Relaxed structures: amorphous Sb45As21Te26Se8

A learned potential made each cell by melting and quenching, and DFT then relaxed it at 0 K.

A cell of the glass, with its volume free (21 As, 45 Sb, 8 Se and 26 Te atoms), relaxed in r2SCAN+rVV10:
100
Lattice="14.6564 0 0 0 14.6564 0 0 0 14.6564" pbc="T T T"
Sb 4.053 6.018 0.124
Se 1.415 2.521 0.44
As 11.944 2.099 0.682
Te 1.044 9.153 0.814
Te 8.99 11.909 0.88
Se 5.302 2.606 1.032
Sb 3.909 8.794 1.12
Te 13.953 12.9 1.185
Sb 10.727 7.571 1.308
Sb 5.608 12.812 1.321
Sb 6.496 5.213 1.469
As 10.152 0.797 1.654
Te 2.906 13.503 1.737
Sb 13.32 5.46 2.085
Te 6.922 8.247 2.098
Sb 2.977 4.145 2.216
Sb 6.669 0.727 2.435
Se 12.134 9.411 2.461
Sb 13.723 2.588 2.651
Sb 11.089 13.312 3.012
As 1.132 6.108 3.053
Te 9.431 2.617 3.438
Sb 8.14 10.99 3.664
Sb 9.211 6.994 3.776
Sb 3.028 8.005 3.84
Te 5.117 5.577 3.95
Sb 0.242 11.034 4.112
Se 4.833 0.86 4.287
As 4.47 11.492 4.537
Sb 0.549 13.89 4.543
Sb 10.464 9.523 4.551
Te 8.731 13.59 4.615
Sb 11.864 2.783 4.928
Te 1.858 2.606 5.084
Te 11.494 5.749 5.306
Te 12.469 14.312 5.335
As 2.451 10.338 5.394
Sb 6.753 3.421 5.611
Sb 0.846 5.177 5.614
Sb 5.559 9.335 5.765
Sb 5.542 13.59 5.934
Se 7.933 10.115 6.388
As 7.574 5.862 6.589
Te 3.212 6.432 6.648
Sb 13.647 10.654 6.754
As 14.128 2.365 6.994
Te 13.96 7.865 7.115
Te 8.331 1.535 7.228
As 1.169 13.718 7.169
Sb 9.913 4.968 7.648
Sb 3.558 0.226 7.717
Te 4.713 3.438 7.713
As 4.722 9.549 8.316
As 14.044 0.345 8.427
As 1.017 3.747 8.352
Sb 1.304 11.333 8.379
Sb 1.797 8.087 8.487
As 5.85 11.744 8.626
Te 10.097 13.109 8.599
As 6.259 5.628 8.665
Te 11.974 2.611 8.823
Te 10.497 7.255 9.204
Sb 6.971 8.334 9.301
Sb 11.594 10.774 9.255
Sb 6.616 1.948 9.403
Te 4.044 13.146 9.897
Sb 1.377 1.481 9.971
Sb 13.712 4.57 9.982
As 7.804 4.261 10.1
Sb 13.841 12.352 10.231
Te 2.263 6.036 10.38
As 7.279 10.97 10.51
Sb 8.271 13.534 10.666
As 14.245 8.542 11.396
Te 9.788 1.753 11.583
Sb 10.875 5.646 11.585
Se 5.937 7.781 11.615
Te 3.945 2.596 11.691
As 14.341 2.634 11.717
Te 3.041 10.214 11.711
Te 10.434 9.947 11.785
As 6.687 4.564 12.288
Se 1.552 14.082 12.316
As 14.252 10.811 12.351
As 11.907 13.568 12.39
Sb 1.8 7.778 12.726
Sb 5.78 10.273 12.7
Sb 1.686 3.972 12.895
Sb 8.457 6.46 13
As 9.586 14.126 12.96
Sb 12.422 7.576 13.177
Te 5.642 13.462 13.205
Sb 8.028 2.626 13.645
Sb 12.035 11.317 13.842
Sb 3.33 0.665 13.855
Sb 13.562 0.403 13.989
Sb 1.611 11.788 14.143
Se 14.002 5.604 14.222
Te 9.979 4.537 14.586
Sb 8.568 9.204 14.626

A cell of the glass, with its volume free (21 As, 45 Sb, 8 Se and 26 Te atoms), relaxed in r2SCAN+rVV10:
100
Lattice="14.6655 0 0 0 14.6655 0 0 0 14.6655" pbc="T T T"
Sb 4.294 1.443 0.399
Te 1.414 5.693 0.398
Sb 8.479 1.828 0.506
As 5.668 7.625 0.805
As 0.532 1.442 0.904
Sb 6.164 3.478 1.119
Te 11.187 14.036 1.128
Sb 10.618 5.607 1.411
Te 12.137 9.977 1.527
Sb 8.798 10.203 1.649
Sb 14.445 3.833 1.843
Te 5.811 9.974 2.018
Te 6.927 14.13 1.978
Sb 0.531 7.916 2.092
Te 2.937 12.492 2.239
Sb 4.093 5.931 2.323
Sb 13.297 12.439 2.283
Sb 2.487 0.788 2.738
Sb 9.432 3.371 2.9
Sb 9.241 12.798 3.017
Sb 11.94 2.055 3.305
Te 12.575 6.628 3.312
Te 6.498 5.787 3.922
Te 2.659 7.737 3.944
Te 9.25 8.579 3.918
Se 0.49 10.309 3.932
Te 2.526 3.431 4.226
Se 11.632 11.592 4.712
Te 0.232 14.555 4.77
Sb 5.209 2.683 4.852
Sb 6.561 8.473 4.871
As 10.835 0.424 5.207
Sb 12.841 4.211 5.167
Se 7.504 11.835 5.321
As 8.489 1.282 5.394
Sb 13.188 9.537 5.411
Te 4.716 0 5.775
Sb 10.144 5.247 5.844
Sb 1.697 11.744 6.195
Sb 0.656 2.13 6.429
Sb 12.707 13.2 6.695
Sb 9.367 10.706 6.809
Sb 4.185 6.049 7.046
Sb 7.317 14.052 7.009
Sb 11.734 2.174 7.085
Te 3.552 9.719 7.157
As 1.661 5.326 7.332
Sb 8.92 3.055 7.373
As 5.147 3.594 7.357
Te 7.553 7.503 7.422
As 14.154 10.979 7.483
As 0.651 7.55 7.888
Se 11.409 8.139 7.949
Sb 3.132 2.083 8.228
Te 10.184 12.975 8.348
As 10.694 5.897 8.412
As 7.461 9.889 8.602
Te 13.599 0.739 8.683
As 12.955 4.843 8.704
Te 1.937 13.055 8.902
Sb 4.761 12.639 9.044
As 2.392 8.694 9.249
Se 7.131 1.186 9.397
As 1.58 3.955 9.385
Sb 4.793 6.894 9.739
As 14.283 6.567 9.882
Sb 6.672 4.653 10.329
Sb 12.44 8.427 10.332
Se 9.117 9.349 10.262
Sb 4.802 0.585 10.412
Sb 0.701 10.72 10.418
Sb 9.788 3.058 10.811
Sb 12.728 3.456 11.032
Te 13.08 12.74 10.998
Sb 8.28 13.547 11.059
Sb 2.815 5.415 11.231
Te 4.871 10.974 11.337
Te 10.489 0.52 11.712
As 10.94 6.577 11.718
Te 1.575 0.571 11.805
As 4.669 3.533 11.82
As 7.296 5.965 12.598
Sb 8.06 9.694 12.601
Sb 2.32 11.927 12.646
Se 6.48 0.055 12.738
As 12.992 5.537 12.713
Te 0.019 8.738 12.92
Se 9.25 11.977 13.088
Sb 13.782 14.536 13.119
Te 9.169 4.258 13.379
Te 4.138 8.296 13.448
Sb 12.704 10.832 13.381
Te 10.306 8.236 13.648
Sb 2.066 2.635 13.709
As 5.338 4.978 13.726
Sb 6.151 12.558 14.289
As 14.63 12.394 14.462
Sb 12.229 3.737 14.605
As 3.621 13.437 14.622
Sb 2.062 9.835 14.651

A cell of the glass, with its volume free (21 As, 45 Sb, 8 Se and 26 Te atoms), relaxed in r2SCAN+rVV10:
100
Lattice="14.6291 0 0 0 14.6291 0 0 0 14.6291" pbc="T T T"
Sb 1.889 3.176 0.4
Te 12.327 1.941 0.485
Sb 9.385 4.063 0.634
Sb 13.776 4.646 0.645
Sb 0.328 0.619 0.688
Sb 8.033 1.448 0.832
Te 7.099 8.257 0.773
Sb 6.679 5.278 0.85
Te 0.839 7.45 0.935
Sb 4.101 7.833 0.906
Te 8.89 11.29 1.144
Sb 5.214 11.861 1.122
As 5.591 2.509 1.203
Sb 10.463 13.723 1.197
As 3.192 13.661 1.458
Te 12.937 12.63 1.928
Sb 1.655 11.548 2.115
Sb 11.372 9.781 2.925
Te 6.617 13.361 3.018
Se 10.053 7.461 3.051
Te 3.814 10.075 3.171
Sb 2.207 3.064 3.262
Te 13.064 4.912 3.316
As 4.759 2.201 3.455
Se 2.767 5.58 3.492
Te 6.701 5.425 3.639
Sb 10.165 3.746 3.699
Sb 12.336 1.905 3.789
Sb 4.096 14.279 3.906
Sb 8.012 1.718 4.109
Te 10.149 14.399 4.062
Se 13.611 9.157 4.16
Te 7.362 9.844 4.448
Sb 14.358 11.645 4.815
Te 0.906 14.626 5.039
Sb 9.94 11.073 5.199
Sb 8.699 7.279 5.26
As 1.425 7.726 5.858
Sb 2.847 5.472 6.141
Sb 13.631 6.517 6.192
Se 0.095 4.039 6.309
Sb 13.231 0.668 6.448
Sb 7.363 3.438 6.441
Te 10.219 4.818 6.434
Sb 2.238 11.107 6.544
Se 5.149 6.901 6.575
Sb 5.663 10.301 6.73
Te 10.715 8.888 6.769
Te 12.448 12.489 6.806
Se 4.715 2.553 6.863
Te 6.021 13.157 7.042
As 8.532 12.611 7.619
Sb 2.687 0.42 7.802
As 1.866 8.874 7.977
Te 9.873 0.187 8.099
Sb 13.99 9.571 8.692
Sb 8.598 7.736 8.834
Sb 14.431 3.825 8.882
Te 1.475 12.61 8.877
As 0.327 1.186 9
Sb 8.014 2.133 8.958
Se 11.986 2.593 9.024
Te 13.183 6.865 9.043
Sb 4.7 7.204 9.111
As 6.852 9.74 9.165
Sb 4.844 3.134 9.415
Sb 9.985 4.223 9.427
Te 2.688 5.186 9.61
As 10.693 10.816 9.926
As 8.305 11.631 9.888
Te 6.954 5.643 10.158
As 3.72 0.798 10.26
As 11.798 12.993 10.446
Sb 5.575 13.522 10.399
Sb 3.369 11.606 10.834
As 0.182 10.092 11.202
Sb 1.328 1.742 11.517
Sb 9.35 7.58 11.749
As 3.037 8.227 11.887
Te 14.021 3.868 12.086
As 13.527 8.175 12.098
Sb 11.859 2.002 12.222
As 10.614 9.968 12.264
Sb 7.949 1.599 12.433
Se 5.8 3.179 12.507
As 9.758 3.698 12.458
Sb 13.076 11.786 12.457
Te 10.301 13.897 12.485
Sb 6.873 8.834 12.613
Sb 1.071 6.672 12.8
As 0.292 14.168 12.762
Sb 8.386 11.396 12.974
Te 4.345 6.214 13.087
As 2.454 12.917 13.09
Te 6.053 13.643 13.308
As 3.711 9.814 13.675
Sb 4.209 1.462 13.834
As 1.498 10.824 14.113
Te 11.504 6.556 14.24
Sb 13.055 8.867 14.619

A cell of the glass, with its volume free (21 As, 45 Sb, 8 Se and 26 Te atoms), relaxed in r2SCAN+rVV10:
100
Lattice="14.7153 0 0 0 14.7153 0 0 0 14.7153" pbc="T T T"
Sb 9.815 13.834 0.014
Sb 7.641 5.221 0.075
As 7.349 12.764 0.371
As 10.585 7.066 0.523
Sb 0.056 1.622 0.703
As 13.092 7.015 0.719
As 8.918 3.02 0.883
Te 2.716 0.884 0.965
Sb 9.896 9.683 1.017
As 5.978 14.672 1.068
As 2.725 7.755 1.221
Te 13.622 13.659 1.691
As 1.408 5.777 1.955
Te 7.464 8.86 2.099
Te 2.743 11.369 2.246
Sb 11.012 3.893 2.285
Sb 5.076 5.972 2.629
Sb 6.888 2.029 2.756
Te 13.409 9.731 2.78
Se 11.19 1.457 3.132
Sb 13.697 5.845 3.079
Te 9.13 12.639 3.119
As 2.42 8.992 3.316
As 2.967 4.346 3.356
Sb 3.917 14.404 3.654
Sb 0.072 12.076 3.815
Se 6.838 4.766 4.104
Sb 7.004 11.046 4.092
Se 4.654 2.095 4.262
Sb 0.279 2.14 4.52
Te 4.626 8.204 4.517
Te 10.287 7.424 4.733
Sb 9.607 4.68 4.824
Sb 10.936 10.965 4.833
Sb 8.35 0.324 4.851
Sb 14.592 8.093 4.854
Se 12.401 13.098 5.041
Te 1.614 14.461 5.398
Sb 12.345 1.536 5.578
Sb 2.287 5.676 5.635
Te 5.99 13.664 5.729
Sb 3.364 11.296 5.92
Te 12.202 4.291 6.228
As 8.627 10.927 6.271
Sb 8.244 8.348 6.572
As 1.039 3.509 6.733
Se 7.313 2.176 6.797
As 1.292 9.993 6.929
Sb 4.683 4.669 7.043
As 3.202 2.358 7.08
Sb 12.759 7.564 7.139
As 12.23 10.224 7.337
Sb 14.287 11.917 7.656
As 5.18 10.985 7.785
Te 7.881 5.444 8.131
Te 10.168 14.5 8.16
Te 4.655 8.464 8.374
Sb 6.132 0.541 8.524
Te 13.922 0.886 8.469
Sb 9.149 2.835 8.686
Te 0.451 6.874 8.703
Sb 7.954 12.967 9.037
Te 9.516 8.183 9.112
Sb 13.63 3.591 9.334
Sb 2.035 9.114 9.383
Sb 10.619 10.79 9.415
Sb 3.377 1.923 9.712
Sb 2.136 13.982 9.678
Te 4.117 5.24 9.784
Te 4.411 12.225 10.046
Se 7.273 2.197 10.335
Sb 6.515 6.72 10.358
Sb 12.002 14.689 10.41
Te 14.581 11.632 10.507
Sb 12.832 9.418 10.689
Te 1.137 3.194 11.069
Te 11.59 2.686 11.182
As 8.327 13.745 11.595
Te 13.165 6.04 11.893
Te 8.49 5.148 12.092
Sb 6.672 10.338 12.111
As 2.444 0.118 12.241
Sb 1.615 6.796 12.438
As 10.159 12.335 12.484
Sb 10.678 7.644 12.587
Sb 14.552 0.391 12.724
Se 2.767 10.355 12.836
As 6.338 12.876 12.805
Te 4.56 6.893 13.027
As 9.124 10.125 13.141
Se 12.434 9.694 13.212
Sb 9.103 1.537 13.293
Sb 6.158 1.29 13.505
Sb 14.668 12.5 14.058
As 13.143 4.822 14.25
Sb 4.834 9.437 14.232
Sb 2.821 12.962 14.194
Sb 1.103 4.505 14.311
Sb 0.92 8.932 14.325
Te 5.236 3.681 14.676

A cell of the glass, with its volume free (21 As, 45 Sb, 8 Se and 26 Te atoms), relaxed in r2SCAN+rVV10:
100
Lattice="14.7074 0 0 0 14.7074 0 0 0 14.7074" pbc="T T T"
Sb 5.867 7.308 0.136
Sb 4.29 3.211 0.278
As 12.929 14.323 0.303
As 8.462 4.011 0.56
Sb 2.899 7.368 0.576
Se 2.171 4.806 0.674
Sb 0.225 1.374 0.839
Se 3.473 12.968 0.837
Te 14.665 8.666 0.881
Sb 10.557 7.41 1.09
Sb 5.634 14.455 1.093
Te 9.344 0.715 1.646
Sb 12.668 10.859 1.643
Te 12.948 4.456 1.751
Sb 6.199 4.937 1.753
Sb 8.117 10.988 1.791
Te 5.732 9.389 2.049
Sb 1.98 14.378 2.459
Te 3.914 1.869 2.8
As 10.643 4.403 3.1
Te 0.183 11.947 3.136
Te 12.036 8.637 3.349
As 6.762 13.254 3.282
Te 10.71 12.618 3.428
As 13.13 1.164 3.559
Sb 2.617 4.801 3.58
Te 2.954 7.59 3.667
Sb 10.556 1.813 3.949
Sb 14.483 5.128 4.127
As 8.437 9.645 4.16
Sb 8.349 6.867 4.287
Te 4.814 11.951 4.429
Te 7.176 0.597 4.9
Se 8.163 3.935 4.904
Sb 0.632 8.904 4.989
Sb 13.193 13.546 4.996
As 11.682 5.539 5.158
Sb 10.615 10.571 5.379
Sb 14.007 2.647 5.608
Te 5.931 7.095 5.755
Sb 5.532 4.24 5.91
Sb 6.68 10.48 6.059
As 10.132 7.125 6.273
Se 2.731 4.783 6.441
Se 0.88 14.263 6.444
As 14.293 6.941 6.568
As 2.727 9.059 6.745
Sb 5.278 0.177 6.928
As 11.902 3.872 6.9
Sb 9.345 2.973 7.024
Sb 8.772 12.345 6.99
Te 14 10.813 7.14
Sb 3.177 12.424 7.634
Sb 1.935 6.772 7.934
Te 11.658 14.509 7.858
As 13.032 8.514 8.091
Sb 9.152 5.64 8.274
Se 6.081 4.218 8.415
Sb 7.296 7.948 8.45
As 1.584 10.361 8.564
As 5.316 11.037 8.632
As 9.803 10.654 8.817
Sb 14.611 14.587 8.822
Sb 7.438 14.692 8.816
Te 0.612 2.637 8.919
Sb 4.277 2.332 9.094
As 4.799 7.36 9.271
Sb 11.938 12.187 9.502
Te 13.354 5.587 9.786
Te 2.888 14.072 9.901
As 3.978 9.597 10.094
As 6.549 12.507 10.16
Sb 14.538 8.146 10.334
Sb 10.802 7.007 10.578
Se 6.136 1.423 10.723
Sb 9.968 3.242 10.775
Sb 8.664 11.059 11.199
Te 12.493 1.668 11.415
Te 3.313 4.103 11.379
Te 8.009 8.229 11.374
Sb 0.129 3.336 11.635
Sb 7.323 4.434 11.783
Sb 4.965 6.325 11.773
Te 12.394 9.014 12.091
Te 0.652 11.387 12.098
Te 11.045 12.922 12.115
Sb 4.929 13.201 12.167
Sb 9.052 1.02 12.492
As 10.821 5.131 12.532
Sb 5.059 10.311 12.473
Sb 13.876 13.878 12.536
Se 2.385 7.714 12.557
Te 1.608 1.036 13.035
As 8.722 5.888 13.623
As 7.183 2.573 13.716
Sb 2.479 10.1 13.763
Te 7.25 12.804 14.027
Sb 13.014 6.947 14.174
Sb 11.245 1.685 14.301
Te 9.897 9.798 14.536

A cell of the glass, with its volume free (21 As, 45 Sb, 8 Se and 26 Te atoms), relaxed in r2SCAN+rVV10:
100
Lattice="14.658 0 0 0 14.658 0 0 0 14.658" pbc="T T T"
Sb 0.305 9.538 0.018
Sb 4.386 10.487 0.137
Te 10.054 3.703 0.168
Se 13.833 12.068 0.222
As 12.16 5.471 0.315
Sb 0.771 14.104 0.319
Sb 6.4 3.989 0.633
As 3.862 3.019 1.039
As 3.162 12.834 1.129
Te 7.979 10.628 1.153
Sb 10.515 12.82 1.343
As 12.668 9.171 1.437
As 12.054 0.358 1.588
Se 8.708 6.674 1.794
As 2.233 9.387 2.011
Te 13.88 3.265 2.166
Sb 8.518 0.107 2.3
Sb 6.07 6.713 2.294
Sb 13.551 6.893 2.521
Sb 5.137 13.82 2.616
As 14.226 14.592 2.712
Te 2.966 5.613 2.781
Sb 5.942 9.641 2.893
Sb 9.838 8.714 3.033
As 2.158 11.627 3.027
Sb 7.413 3.036 3.193
Sb 14.03 11.94 3.328
As 10.682 1.318 3.358
Sb 4.565 2.016 3.495
Sb 1.314 7.721 3.901
Te 10.792 4.56 4.126
Te 11.102 11.846 4.096
Se 2.156 0.925 4.246
Sb 4.323 11.815 4.645
Sb 0.75 3.034 4.701
Sb 11.727 7.145 4.746
Sb 7.976 13.351 4.783
Te 6.638 5.274 4.906
Te 7.911 9.162 5.045
Sb 3.901 4.511 5.258
Sb 10.631 14.342 5.508
Se 13.339 1.587 5.553
Se 0.244 12.25 5.84
Te 6.316 0.669 6.043
Sb 0.006 9.647 6.052
Sb 11.909 3.587 6.573
As 2.63 9.293 6.589
Te 14.56 6.274 6.861
Sb 4.095 13.67 6.923
Sb 10.374 9.922 7.173
Te 9.697 2.078 7.472
Te 9.814 6.259 7.677
Te 1.463 2.249 7.804
Sb 2.519 6.82 7.817
Te 6.328 8.186 8.08
Te 6.294 12.297 8.114
Sb 12.914 13.389 8.195
Te 5.711 3.907 8.325
As 2.766 10.964 8.35
Sb 13.105 10.029 8.484
Te 9.995 12.394 8.562
Sb 14.06 3.562 9.308
Sb 8.918 8.412 9.278
Sb 4.781 1.438 9.362
Sb 8.915 4.205 9.432
As 2.025 4.133 9.531
Sb 13.328 7.297 9.507
Sb 4.994 10.318 9.714
As 1.265 7.85 9.976
As 0.989 10.484 10.002
Te 0.505 13.158 10.001
As 11.973 0.45 10.113
Sb 5.138 6.007 10.326
Te 7.138 0.383 10.503
As 11.246 11.019 10.707
As 14.204 1.334 10.838
Se 11.104 4.332 10.968
Sb 2.989 2.487 11.466
Te 4.105 12.76 11.478
Te 7.638 6.132 11.594
As 7.491 10.385 11.844
As 7.513 2.599 11.881
Sb 12.467 13.167 11.902
Sb 3.005 7.954 12.038
Te 13.05 8.957 12.144
Sb 10.206 2.3 12.351
Se 4.279 4.481 12.423
Sb 2.261 10.792 12.614
As 9.741 11.008 12.735
Sb 14.059 5.228 13.05
Te 9.716 13.634 12.982
Te 13.237 1.568 13.291
Sb 6.238 12.206 13.372
Sb 7.753 8.387 13.715
Te 4.596 0.984 14.082
Sb 11.257 7.927 14.119
As 7.176 1.608 14.153
Te 1.518 6.711 14.298
Se 5.268 7.789 14.251
Sb 0.778 3.095 14.474
